Relaxed crystal structures

TlBa2SbO6 (Fm-3m), relaxed in PBE:
{"group": "Fm-3m", "cell": {"a": 8.522}, "sites": [["Ba", "8c", 0.25, 0.25, 0.25], ["Tl", "4b", 0.5, 0.5, 0.5], ["Sb", "4a", 0, 0, 0], ["O", "24e", 0.2361, 0, 0]]}

Ba4Ta2O9 (P321), no spin, relaxed in r2SCAN:
{"group": "P321", "cell": {"a": 5.956, "c": 8.173}, "sites": [["Ba", "1a", 0, 0, 0], ["Ba", "1b", 0, 0, 0.5], ["Ba", "2d", "1/3", "2/3", 0.2672], ["Ta", "2d", "1/3", "2/3", 0.8402], ["O", "3e", 0.4715, 0, 0], ["O", "6g", 0.1326, 0.7777, 0.7222]]}

TlBa2SbO6 (I4/m), relaxed in r2SCAN:
{"group": "I4/m", "cell": {"a": 5.92, "c": 8.523}, "sites": [["Ba", "4d", 0, 0.5, 0.25], ["Sb", "2a", 0, 0, 0], ["Tl", "2b", 0, 0, 0.5], ["O", "4e", 0, 0, 0.2338], ["O", "8h", 0.2709, 0.2002, 0]]}
